Relaxed point defects in Sn2GeO6 (Pbcn)

Each is one defect in a periodic cell, named by the atoms that it adds and removes. Nearby atoms may have rearranged, and its site needn't be the most stable one. Unless it was free, the lattice is the bulk crystal's, which may come from another functional.

Ge in place of one O atom (Ge17O95Sn32, charge +2), loosely relaxed in r2SCAN+rVV10:
144
Lattice="0 0 -10.1514 9.1526 0 -5.0757 0 -16.7925 0" pbc="T T T"
Ge 9.061 -10.375 -14.427
Sn 9.149 -15.895 -13.968
Ge 6.879 -1.886 -13.954
O 5.669 -11.723 -13.097
O 5.779 -9.07 -13.126
O 5.865 -3.332 -13.118
O 5.708 -0.673 -13.145
O 5.827 -14.627 -12.99
O 5.663 -6.22 -13.013
O 7.928 -2.178 -12.389
O 7.888 -13.44 -12.258
O 8.161 -7.828 -12.269
O 8.036 -16.127 -12.236
O 8.163 -5.089 -12.231
O 8.14 -10.452 -12.137
Ge 4.628 -6.429 -11.45
Ge 2.29 -14.927 -11.418
Ge 6.866 -14.919 -11.423
Sn 4.541 -12.164 -11.417
Sn 2.297 -3.729 -11.414
Sn 6.914 -3.697 -11.42
Sn 4.586 -0.926 -11.418
Sn 6.705 -9.327 -11.311
O 1.08 -10.698 -10.677
O 1.127 -16.148 -10.612
O 5.695 -16.132 -10.613
O 1.24 -13.503 -10.597
O 5.813 -13.471 -10.604
O 5.769 -7.669 -10.617
O 1.068 -5.105 -10.553
O 5.653 -5.033 -10.608
O 1.159 -7.779 -10.522
O 1.254 -2.2 -10.452
O 5.515 -10.608 -10.413
O 5.848 -2.182 -10.449
O 3.312 -14.614 -9.851
O 7.892 -14.609 -9.863
O 3.609 -6.14 -9.884
O 8.146 -6.173 -9.845
O 3.505 -11.762 -9.695
O 8.108 -11.733 -9.717
O 7.967 -9.029 -9.684
O 3.336 -3.321 -9.725
O 7.915 -3.32 -9.701
O 3.457 -0.671 -9.699
O 8.039 -0.657 -9.698
O 3.25 -9.12 -9.59
Sn 4.565 -15.881 -8.891
Sn 9.146 -15.871 -8.885
Sn 2.241 -13.098 -8.873
Sn 6.831 -13.076 -8.911
Ge 4.505 -10.353 -8.852
Sn 2.433 -7.353 -8.905
Sn 6.897 -7.412 -8.877
Sn 0.005 -4.679 -8.879
Sn 4.627 -4.599 -8.893
Ge 2.289 -1.889 -8.892
Ge 6.879 -1.867 -8.882
O 5.674 -9.038 -8.171
O 0.951 -11.75 -8.095
O 1.275 -3.359 -8.054
O 1.125 -0.679 -8.076
O 5.706 -0.657 -8.074
O 5.606 -11.721 -8.027
O 5.855 -3.297 -8.034
O 1.243 -14.641 -7.914
O 5.805 -14.616 -7.924
O 1.047 -6.294 -7.913
O 5.616 -6.176 -7.946
Ge 0.312 -9.151 -7.518
O 3.513 -10.605 -7.28
O 8.125 -10.596 -7.344
O 3.34 -2.176 -7.33
O 7.924 -2.18 -7.319
O 3.457 -16.141 -7.159
O 8.031 -16.146 -7.16
O 3.306 -13.476 -7.181
O 7.862 -13.523 -7.233
O 3.441 -7.697 -7.151
O 7.979 -7.727 -7.168
O 3.536 -5.049 -7.21
O 8.12 -5.062 -7.143
Sn 6.755 -9.355 -6.495
Ge 2.293 -14.928 -6.354
Ge 6.848 -14.94 -6.363
Ge 4.59 -6.423 -6.359
Sn 0.018 -12.151 -6.325
Sn 4.566 -12.176 -6.333
Ge 9.139 -6.512 -6.316
Ge 0.095 -6.39 -6.265
Sn 2.317 -3.677 -6.343
Sn 6.888 -3.692 -6.336
Sn 0.016 -0.909 -6.341
Sn 4.587 -0.92 -6.349
Sn 2.473 -9.276 -6.185
O 5.688 -7.722 -5.619
O 1.125 -16.127 -5.529
O 5.699 -16.143 -5.533
O 1.266 -13.481 -5.523
O 5.829 -13.489 -5.517
O 1.077 -5.003 -5.469
O 5.631 -5.042 -5.524
O 5.562 -10.58 -5.406
O 1.212 -7.647 -5.433
O 1.269 -2.167 -5.372
O 5.843 -2.179 -5.371
O 1.066 -10.562 -5.342
O 3.336 -14.627 -4.784
O 7.899 -14.633 -4.794
O 8.062 -11.797 -4.797
O 7.811 -9.084 -4.822
O 3.569 -6.183 -4.761
O 8.124 -6.256 -4.741
O 3.552 -11.732 -4.618
O 3.343 -3.309 -4.638
O 7.91 -3.345 -4.624
O 3.466 -0.665 -4.621
O 8.04 -0.679 -4.625
O 3.49 -9.012 -4.494
Sn 6.789 -7.514 -3.91
Sn 4.579 -15.894 -3.805
Sn 2.304 -13.107 -3.83
Sn 6.86 -13.125 -3.817
Ge 0.001 -10.282 -3.81
Ge 4.622 -10.34 -3.782
Sn 0.005 -4.631 -3.76
Sn 4.606 -4.63 -3.818
Ge 2.303 -1.875 -3.8
Sn 2.318 -7.392 -3.732
O 1.056 -11.747 -3.046
O 1.188 -9.034 -3.002
O 1.276 -3.322 -2.96
O 1.13 -0.659 -3.001
O 1.239 -14.604 -2.834
O 1.034 -6.189 -2.781
O 3.585 -10.57 -2.214
O 3.334 -2.186 -2.233
O 3.457 -16.136 -2.082
O 3.312 -13.477 -2.113
O 3.566 -5.057 -2.125
O 3.434 -7.7 -2.016
Sn 0.015 -12.259 -1.417
Sn 2.305 -9.306 -1.299
Sn 0.019 -0.924 -1.275

Ge in place of one O atom (Ge17O95Sn32, charge +4), loosely relaxed in r2SCAN+rVV10:
144
Lattice="0 0 -10.1514 9.1526 0 -5.0757 0 -16.7925 0" pbc="T T T"
Ge 8.982 -10.499 -14.186
Ge 6.869 -1.884 -13.957
O 5.645 -11.769 -13.153
O 5.701 -0.668 -13.151
O 5.804 -9.083 -13.134
O 5.836 -3.333 -13.12
O 5.821 -14.644 -12.984
O 5.621 -6.24 -12.979
O 7.902 -2.177 -12.39
O 7.886 -13.431 -12.283
O 8.206 -10.387 -12.342
O 8.11 -5.049 -12.254
O 8.045 -16.123 -12.247
O 8.092 -7.791 -12.174
Ge 6.871 -14.95 -11.422
Sn 4.561 -12.212 -11.431
Sn 2.291 -9.307 -11.41
Ge 4.566 -6.446 -11.413
Sn 2.293 -3.713 -11.41
Sn 6.851 -3.682 -11.41
Sn 4.576 -0.922 -11.427
Sn 6.694 -9.298 -11.345
O 1.122 -16.134 -10.633
O 5.7 -16.134 -10.614
O 1.261 -13.459 -10.639
O 5.859 -13.473 -10.614
O 5.723 -7.699 -10.582
O 1.051 -5.092 -10.576
O 5.608 -5.05 -10.588
O 5.592 -10.651 -10.459
O 0.997 -10.612 -10.53
O 1.154 -7.776 -10.518
O 1.248 -2.197 -10.441
O 5.821 -2.173 -10.438
O 3.328 -14.61 -9.898
O 7.942 -14.591 -9.893
O 8.176 -11.67 -9.786
O 3.564 -6.191 -9.827
O 8.101 -6.152 -9.818
O 3.531 -11.761 -9.746
O 7.982 -9.037 -9.731
O 3.319 -3.333 -9.711
O 7.897 -3.307 -9.718
O 3.452 -0.664 -9.705
O 8.034 -0.652 -9.708
O 3.302 -9.12 -9.587
Sn 0.009 -15.912 -8.904
Sn 4.574 -15.884 -8.9
Sn 2.277 -13.106 -8.926
Sn 6.895 -13.085 -8.931
Ge 4.584 -10.362 -8.919
Ge 9.133 -10.253 -8.876
Sn 6.871 -7.42 -8.858
Sn 0.009 -4.648 -8.893
Sn 4.586 -4.629 -8.869
Ge 2.294 -1.888 -8.888
Ge 6.869 -1.87 -8.883
Sn 2.366 -7.408 -8.841
Sn 9.118 -4.597 -8.809
O 0.942 -11.705 -8.15
O 5.654 -11.742 -8.069
O 5.722 -9.085 -8.121
O 1.132 -0.67 -8.072
O 5.706 -0.658 -8.074
O 1.262 -3.345 -8.036
O 5.842 -3.328 -8.037
O 1.23 -14.597 -7.937
O 5.832 -14.607 -7.941
O 1.02 -6.247 -7.897
O 5.587 -6.218 -7.909
O 3.489 -10.769 -7.44
O 8.122 -10.592 -7.343
O 3.341 -2.192 -7.328
O 7.914 -2.197 -7.325
O 3.458 -16.139 -7.179
O 8.043 -16.15 -7.184
O 3.311 -13.491 -7.228
O 7.892 -13.486 -7.229
O 3.512 -5.101 -7.18
O 3.44 -7.793 -7.079
O 7.996 -7.755 -7.149
O 8.09 -5.084 -7.13
Ge 0.444 -8.954 -6.95
Ge 6.871 -14.968 -6.391
Ge 2.298 -14.935 -6.385
Sn 0.018 -12.175 -6.388
Sn 4.621 -12.25 -6.391
Sn 6.852 -9.327 -6.404
Sn 4.584 -0.929 -6.357
Ge 9.149 -6.499 -6.304
Ge 4.598 -6.439 -6.321
Ge 0.01 -6.282 -6.271
Sn 2.308 -3.688 -6.336
Sn 6.859 -3.7 -6.328
Sn 0.009 -0.924 -6.348
Sn 2.989 -9.512 -6.078
O 1.127 -16.107 -5.553
O 5.698 -16.14 -5.551
O 1.305 -13.411 -5.566
O 1.061 -10.287 -5.617
O 1.081 -7.705 -5.608
O 5.738 -7.741 -5.56
O 5.835 -13.514 -5.524
O 5.445 -10.477 -5.474
O 5.616 -5.068 -5.486
O 1.057 -5.009 -5.435
O 1.266 -2.169 -5.372
O 5.83 -2.183 -5.37
O 3.35 -14.593 -4.818
O 7.915 -14.648 -4.822
O 7.984 -11.799 -4.789
O 3.532 -6.221 -4.761
O 3.472 -11.611 -4.741
O 8.133 -6.253 -4.729
O 7.951 -9.107 -4.635
O 3.33 -3.327 -4.632
O 7.892 -3.342 -4.629
O 3.454 -0.664 -4.638
O 8.038 -0.679 -4.635
O 3.552 -8.954 -4.332
Sn 2.312 -13.091 -3.852
Sn 0.009 -15.889 -3.823
Sn 4.57 -15.906 -3.826
Sn 6.856 -13.198 -3.832
Sn 6.826 -7.469 -3.841
Sn 2.262 -7.395 -3.755
Sn 4.577 -4.646 -3.792
Ge 2.299 -1.88 -3.805
Ge 4.652 -10.356 -3.712
O 1.066 -11.683 -3.088
O 1.185 -9.046 -3.032
O 1.265 -3.317 -2.952
O 1.133 -0.659 -3.003
O 1.245 -14.587 -2.869
O 0.988 -6.208 -2.816
O 3.324 -13.48 -2.161
O 3.581 -10.595 -2.188
O 3.329 -2.186 -2.238
O 3.454 -16.135 -2.104
O 3.524 -5.079 -2.11
O 3.388 -7.711 -2.015
Sn 0.027 -12.195 -1.397
Ge 2.284 -14.94 -1.303
Sn 0.013 -0.938 -1.283

Ge in place of one O atom (Ge17O95Sn32, charge +6), loosely relaxed in r2SCAN+rVV10:
144
Lattice="0 0 -10.1514 9.1526 0 -5.0757 0 -16.7925 0" pbc="T T T"
Ge 9.132 -7.707 -14.065
Ge 8.956 -10.715 -14.032
Sn 9.129 -4.494 -13.972
O 5.615 -11.781 -13.106
O 5.755 -9.133 -13.074
O 5.882 -3.324 -13.12
O 5.695 -0.67 -13.137
O 5.796 -14.667 -12.943
O 5.667 -6.061 -12.916
O 8.146 -10.59 -12.386
O 8.168 -7.794 -12.414
O 7.972 -2.232 -12.44
O 7.888 -13.469 -12.266
O 8.293 -5.125 -12.261
O 8.035 -16.148 -12.242
Ge 6.873 -14.95 -11.402
Sn 4.561 -12.194 -11.382
Sn 9.14 -12.197 -11.37
Sn 2.284 -9.366 -11.367
Sn 6.874 -9.394 -11.36
Ge 4.602 -6.401 -11.422
Sn 6.922 -3.71 -11.438
Sn 4.578 -0.925 -11.42
O 5.793 -7.698 -10.672
O 1.128 -16.139 -10.605
O 5.707 -16.149 -10.597
O 1.256 -13.466 -10.572
O 5.841 -13.475 -10.575
O 0.914 -5.08 -10.585
O 5.677 -5.049 -10.573
O 5.853 -2.193 -10.464
O 0.969 -10.594 -10.408
O 5.57 -10.586 -10.443
O 1.123 -7.738 -10.419
O 1.215 -2.217 -10.434
O 3.504 -5.994 -9.965
O 3.338 -14.607 -9.87
O 7.923 -14.595 -9.867
O 8.17 -6.226 -9.855
O 3.323 -3.289 -9.757
O 3.519 -11.723 -9.684
O 8.094 -11.685 -9.708
O 8.015 -9.017 -9.703
O 7.908 -3.328 -9.734
O 3.459 -0.652 -9.71
O 8.046 -0.649 -9.716
O 3.299 -9.102 -9.542
Sn 0.006 -15.888 -8.886
Sn 4.581 -15.871 -8.891
Sn 2.297 -13.125 -8.876
Sn 6.86 -13.096 -8.885
Ge 4.589 -10.381 -8.856
Sn 6.876 -7.449 -8.905
Sn 4.615 -4.523 -8.911
Ge 2.311 -1.846 -8.906
Ge 6.879 -1.823 -8.911
Sn 2.977 -7.32 -8.706
O 5.721 -9.054 -8.136
O 1.343 -3.391 -8.071
O 5.846 -3.288 -8.052
O 1.131 -0.689 -8.076
O 5.699 -0.659 -8.079
O 1.03 -11.719 -8.034
O 5.638 -11.709 -8.001
O 1.144 -6.692 -8.011
O 5.442 -6.308 -8.022
O 1.242 -14.613 -7.904
O 5.816 -14.608 -7.912
O 3.514 -10.594 -7.286
O 8.164 -10.568 -7.294
O 3.358 -2.206 -7.346
O 7.923 -2.176 -7.349
O 3.451 -16.134 -7.173
O 8.03 -16.142 -7.175
O 3.308 -13.46 -7.168
O 7.872 -13.485 -7.194
O 3.467 -5.163 -7.247
O 8.019 -5.082 -7.235
O 7.974 -7.738 -7.135
O 3.522 -7.841 -6.917
Ge 9.083 -6.402 -6.467
Ge 6.853 -14.955 -6.361
Sn 6.817 -9.389 -6.448
Sn 6.855 -3.634 -6.375
Sn 0.013 -0.91 -6.351
Sn 4.572 -0.902 -6.357
Ge 2.295 -14.931 -6.346
Sn 4.588 -12.19 -6.326
Ge 4.609 -6.408 -6.3
Sn 2.313 -3.679 -6.349
Ge 0.107 -6.512 -6.239
Sn 2.511 -9.445 -6.032
O 5.763 -7.757 -5.641
O 5.693 -16.152 -5.528
O 1.13 -16.133 -5.532
O 1.274 -13.466 -5.502
O 5.798 -13.516 -5.505
O 1.26 -7.796 -5.508
O 1.151 -5.134 -5.502
O 5.649 -5.057 -5.516
O 0.999 -10.545 -5.402
O 5.608 -10.549 -5.355
O 1.239 -2.206 -5.376
O 5.803 -2.182 -5.363
O 7.887 -14.657 -4.792
O 3.332 -14.612 -4.779
O 7.975 -11.872 -4.774
O 3.494 -11.663 -4.665
O 3.672 -6.25 -4.671
O 3.318 -3.308 -4.667
O 7.844 -3.33 -4.672
O 8.084 -6.418 -4.644
O 3.444 -0.669 -4.636
O 8.038 -0.679 -4.627
O 8.079 -9.106 -4.494
O 3.545 -9.01 -4.401
Sn 0.008 -15.865 -3.812
Sn 4.556 -15.904 -3.809
Sn 6.798 -13.222 -3.794
Sn 2.303 -13.108 -3.807
Ge 0.016 -10.29 -3.795
Sn 6.388 -7.489 -3.818
Sn 0.015 -4.603 -3.84
Sn 4.569 -4.542 -3.802
Ge 2.28 -1.849 -3.808
Ge 6.854 -1.836 -3.806
Ge 4.593 -10.412 -3.724
Sn 2.321 -7.43 -3.712
O 1.07 -11.701 -3.003
O 1.263 -3.335 -2.979
O 1.12 -0.659 -2.999
O 1.188 -9.031 -2.946
O 1.233 -14.589 -2.817
O 1.029 -6.176 -2.837
O 3.329 -2.196 -2.26
O 3.551 -10.606 -2.159
O 3.445 -16.149 -2.086
O 3.313 -13.474 -2.104
O 3.533 -5.043 -2.126
O 3.385 -7.694 -1.945
Sn 0.028 -12.224 -1.359
Ge 2.294 -14.935 -1.272
Sn 2.273 -3.701 -1.276
Sn 0.006 -0.904 -1.277

Ge in place of one O atom (Ge17O95Sn32, charge +3, atomic moments summing to 0.8 μB), loosely relaxed in r2SCAN+rVV10:
144
Lattice="0 0 -10.1514 9.1526 0 -5.0757 0 -16.7925 0" pbc="T T T"
Ge 9.075 -10.426 -14.246
Sn 9.151 -15.901 -13.972
Ge 6.874 -1.883 -13.957
O 5.642 -11.756 -13.122
O 5.772 -9.073 -13.132
O 5.853 -3.336 -13.123
O 5.703 -0.673 -13.148
O 5.823 -14.634 -12.994
O 5.647 -6.234 -12.995
O 7.918 -2.181 -12.393
O 7.881 -13.46 -12.28
O 8.036 -16.131 -12.241
O 8.087 -10.464 -12.223
O 8.141 -7.832 -12.186
O 8.141 -5.078 -12.24
Ge 6.861 -14.937 -11.428
Sn 4.542 -12.196 -11.416
Sn 9.143 -12.196 -11.43
Ge 4.592 -6.437 -11.434
Sn 2.292 -3.717 -11.413
Sn 6.883 -3.689 -11.419
Sn 4.579 -0.924 -11.423
Sn 6.653 -9.322 -11.327
O 1.123 -16.138 -10.62
O 5.696 -16.133 -10.615
O 1.253 -13.475 -10.623
O 5.838 -13.472 -10.608
O 1.047 -10.651 -10.599
O 5.733 -7.683 -10.593
O 1.061 -5.102 -10.564
O 5.636 -5.044 -10.604
O 1.155 -7.779 -10.531
O 5.541 -10.645 -10.42
O 1.25 -2.195 -10.449
O 5.837 -2.177 -10.448
O 3.32 -14.614 -9.875
O 7.917 -14.598 -9.883
O 3.588 -6.155 -9.86
O 8.139 -6.182 -9.827
O 3.509 -11.762 -9.71
O 8.139 -11.71 -9.744
O 7.952 -9.037 -9.711
O 3.329 -3.32 -9.723
O 7.906 -3.32 -9.712
O 3.454 -0.665 -9.703
O 8.038 -0.656 -9.706
O 3.278 -9.118 -9.589
Sn 4.57 -15.881 -8.895
Sn 2.258 -13.113 -8.898
Sn 6.86 -13.086 -8.914
Ge 4.547 -10.363 -8.875
Ge 9.126 -10.264 -8.89
Sn 2.391 -7.373 -8.9
Sn 6.881 -7.426 -8.861
Sn 0.007 -4.658 -8.887
Sn 4.611 -4.602 -8.891
Ge 2.292 -1.884 -8.892
Ge 6.874 -1.866 -8.886
Sn 9.142 -4.616 -8.829
O 0.941 -11.753 -8.108
O 5.701 -9.068 -8.128
O 1.126 -0.674 -8.076
O 5.706 -0.656 -8.078
O 5.623 -11.742 -8.042
O 1.271 -3.354 -8.047
O 5.851 -3.304 -8.039
O 1.236 -14.624 -7.922
O 5.825 -14.617 -7.933
O 1.037 -6.271 -7.906
O 5.629 -6.169 -7.931
O 3.514 -10.682 -7.345
O 8.121 -10.59 -7.345
O 3.338 -2.176 -7.331
O 7.922 -2.182 -7.325
O 3.458 -16.139 -7.169
O 8.039 -16.144 -7.173
O 3.31 -13.483 -7.202
O 7.883 -13.497 -7.225
O 3.484 -7.688 -7.164
O 7.99 -7.743 -7.153
O 3.546 -5.052 -7.192
Ge 0.346 -9.131 -7.101
O 8.114 -5.069 -7.135
Ge 2.299 -14.931 -6.368
Ge 6.864 -14.95 -6.375
Sn 6.814 -9.341 -6.428
Sn 4.588 -0.921 -6.355
Sn 4.587 -12.208 -6.348
Ge 9.143 -6.504 -6.311
Ge 4.622 -6.405 -6.346
Ge 0.061 -6.342 -6.272
Sn 2.316 -3.676 -6.342
Sn 6.88 -3.686 -6.339
Sn 0.013 -0.915 -6.347
Sn 2.758 -9.305 -6.18
O 0.977 -10.357 -5.556
O 1.163 -7.713 -5.554
O 5.715 -7.729 -5.592
O 1.126 -16.116 -5.543
O 5.699 -16.139 -5.543
O 5.834 -13.499 -5.523
O 1.286 -13.441 -5.542
O 1.081 -5.019 -5.454
O 5.636 -5.047 -5.5
O 5.533 -10.552 -5.423
O 1.266 -2.171 -5.372
O 5.838 -2.179 -5.373
O 3.341 -14.611 -4.8
O 7.907 -14.636 -4.807
O 8.051 -11.782 -4.766
O 3.555 -6.207 -4.768
O 3.502 -11.68 -4.673
O 7.891 -9.097 -4.701
O 8.129 -6.253 -4.731
O 3.338 -3.318 -4.636
O 7.904 -3.339 -4.629
O 3.461 -0.665 -4.632
O 8.038 -0.677 -4.631
O 3.525 -8.993 -4.426
Sn 6.809 -7.501 -3.878
Sn 0 -15.878 -3.819
Sn 4.575 -15.898 -3.817
Sn 6.858 -13.15 -3.832
Sn 2.307 -13.103 -3.836
Ge 4.632 -10.364 -3.759
Sn 2.287 -7.401 -3.75
Sn 4.59 -4.637 -3.807
Ge 2.302 -1.876 -3.803
O 1.056 -11.7 -3.086
O 1.182 -9.045 -3.033
O 1.272 -3.322 -2.96
O 1.132 -0.658 -3.004
O 1.242 -14.599 -2.855
O 1.014 -6.201 -2.803
O 3.582 -10.585 -2.201
O 3.332 -2.187 -2.238
O 3.454 -16.136 -2.093
O 3.315 -13.483 -2.134
O 3.547 -5.066 -2.119
O 3.408 -7.706 -2.024
Sn 0.02 -12.21 -1.402
Ge 2.284 -14.934 -1.286
Sn 2.297 -9.309 -1.288
Sn 0.017 -0.925 -1.28

Ge in place of one O atom (Ge17O95Sn32, charge +5, atomic moments summing to 0.7 μB), loosely relaxed in r2SCAN+rVV10:
144
Lattice="0 0 -10.1514 9.1526 0 -5.0757 0 -16.7925 0" pbc="T T T"
Ge 9.003 -10.63 -14.013
Ge 6.867 -1.854 -13.946
O 5.61 -11.77 -13.11
O 5.725 -9.11 -13.081
O 5.871 -3.321 -13.112
O 5.701 -0.671 -13.136
O 5.806 -14.654 -12.951
O 5.649 -6.089 -12.947
O 8.127 -10.593 -12.385
O 8.121 -7.783 -12.394
O 7.956 -2.211 -12.414
O 7.89 -13.47 -12.26
O 8.038 -16.143 -12.235
O 8.248 -5.115 -12.249
Ge 2.296 -14.929 -11.421
Ge 6.872 -14.941 -11.403
Sn 4.562 -12.183 -11.39
Sn 9.14 -12.187 -11.378
Sn 6.864 -9.376 -11.376
Sn 2.286 -9.348 -11.385
Ge 4.607 -6.412 -11.437
Sn 6.92 -3.705 -11.433
Sn 4.582 -0.926 -11.417
O 5.784 -7.697 -10.663
O 1.129 -16.134 -10.602
O 5.708 -16.146 -10.596
O 1.259 -13.462 -10.577
O 5.839 -13.471 -10.576
O 0.943 -5.077 -10.606
O 5.675 -5.048 -10.583
O 1.132 -7.726 -10.485
O 0.97 -10.578 -10.436
O 5.571 -10.581 -10.447
O 1.232 -2.205 -10.441
O 5.849 -2.195 -10.449
O 3.527 -6.009 -9.959
O 3.337 -14.608 -9.863
O 7.918 -14.599 -9.86
O 8.159 -6.226 -9.845
O 3.517 -11.721 -9.691
O 8.093 -11.696 -9.709
O 8.002 -9.027 -9.703
O 3.326 -3.299 -9.745
O 7.908 -3.334 -9.718
O 3.462 -0.658 -9.703
O 8.047 -0.655 -9.705
O 3.316 -9.089 -9.568
Sn 0.005 -15.887 -8.882
Sn 4.581 -15.877 -8.886
Sn 2.294 -13.118 -8.876
Sn 6.859 -13.094 -8.881
Ge 4.585 -10.371 -8.862
Ge 0.082 -7.887 -8.932
Sn 6.873 -7.455 -8.898
Sn 0.004 -4.596 -8.891
Sn 4.63 -4.534 -8.907
Ge 2.305 -1.858 -8.902
Ge 6.884 -1.838 -8.896
Sn 2.894 -7.32 -8.729
O 5.715 -9.056 -8.127
O 1.315 -3.393 -8.071
O 1.131 -0.687 -8.073
O 5.704 -0.664 -8.071
O 1.039 -11.714 -8.03
O 5.624 -11.716 -8.009
O 1.102 -6.547 -8.035
O 5.471 -6.288 -8.006
O 5.858 -3.295 -8.03
O 1.247 -14.615 -7.904
O 5.82 -14.612 -7.91
O 3.51 -10.589 -7.294
O 8.145 -10.573 -7.3
O 3.352 -2.205 -7.34
O 7.932 -2.181 -7.334
O 3.455 -16.136 -7.164
O 8.033 -16.141 -7.167
O 3.312 -13.463 -7.17
O 7.877 -13.482 -7.188
O 3.483 -5.144 -7.244
O 8.042 -5.099 -7.202
O 7.969 -7.743 -7.141
O 3.503 -7.823 -6.951
Ge 6.857 -14.947 -6.354
Sn 6.813 -9.375 -6.429
Ge 9.112 -6.446 -6.436
Sn 2.304 -3.686 -6.352
Sn 6.88 -3.651 -6.351
Sn 4.579 -0.912 -6.351
Ge 2.297 -14.927 -6.343
Sn 4.582 -12.182 -6.323
Ge 0.072 -6.491 -6.253
Ge 4.609 -6.409 -6.305
Sn 0.014 -0.908 -6.344
Sn 2.464 -9.421 -6.089
O 5.737 -7.746 -5.625
O 1.131 -16.13 -5.528
O 5.696 -16.15 -5.527
O 1.271 -13.465 -5.504
O 5.811 -13.502 -5.505
O 1.235 -7.78 -5.542
O 1.121 -5.117 -5.504
O 5.661 -5.066 -5.505
O 5.594 -10.56 -5.364
O 0.995 -10.549 -5.402
O 1.245 -2.2 -5.376
O 5.824 -2.186 -5.358
O 7.888 -14.651 -4.784
O 3.334 -14.612 -4.776
O 8.025 -11.847 -4.73
O 3.494 -11.678 -4.659
O 3.63 -6.224 -4.703
O 3.325 -3.306 -4.671
O 7.953 -9.102 -4.562
O 8.178 -6.494 -4.617
O 7.87 -3.371 -4.635
O 3.452 -0.67 -4.631
O 8.045 -0.687 -4.621
O 3.508 -9.022 -4.445
Sn 0.007 -15.868 -3.807
Sn 4.565 -15.899 -3.805
Sn 6.814 -13.189 -3.794
Sn 2.298 -13.104 -3.804
Ge 0.004 -10.292 -3.796
Sn 6.479 -7.492 -3.825
Sn 0.011 -4.619 -3.817
Sn 4.572 -4.556 -3.806
Ge 2.285 -1.856 -3.808
Ge 4.586 -10.393 -3.741
Sn 2.316 -7.433 -3.739
O 1.059 -11.707 -3.001
O 1.181 -9.034 -2.966
O 1.27 -3.339 -2.982
O 1.125 -0.66 -2.998
O 1.238 -14.597 -2.819
O 1.026 -6.193 -2.844
O 3.332 -2.194 -2.256
O 3.544 -10.601 -2.174
O 3.451 -16.146 -2.081
O 3.316 -13.473 -2.102
O 3.539 -5.042 -2.125
O 3.387 -7.692 -1.974
Sn 0.019 -12.205 -1.341
Sn 2.28 -3.703 -1.273
Sn 0.014 -0.904 -1.273
